Relaxed surfaces of Y5Cu2Pd2 (I4/mmm)

Miller indices refer to the conventional cell with roughly a = 3.5 Å, c = 32.6 Å. A slab's termination, or an adsorbate's site, needn't be the most stable one. Unless it was free, the lattice is the bulk crystal's, which may come from another functional.

A (001) slab (2 Cu, 2 Pd and 5 Y atoms), relaxed in r2SCAN:
9
Lattice="3.5152 0 0 0 3.5152 0 0 0 29.0246" pbc="T T F"
Y 0 0 7.68
Pd 1.758 1.758 9.192
Y 0 0 11.072
Cu 1.758 1.758 12.829
Y 0 0 14.512
Cu 1.758 1.758 16.195
Y 0 0 17.953
Pd 1.758 1.758 19.832
Y 0 0 21.345
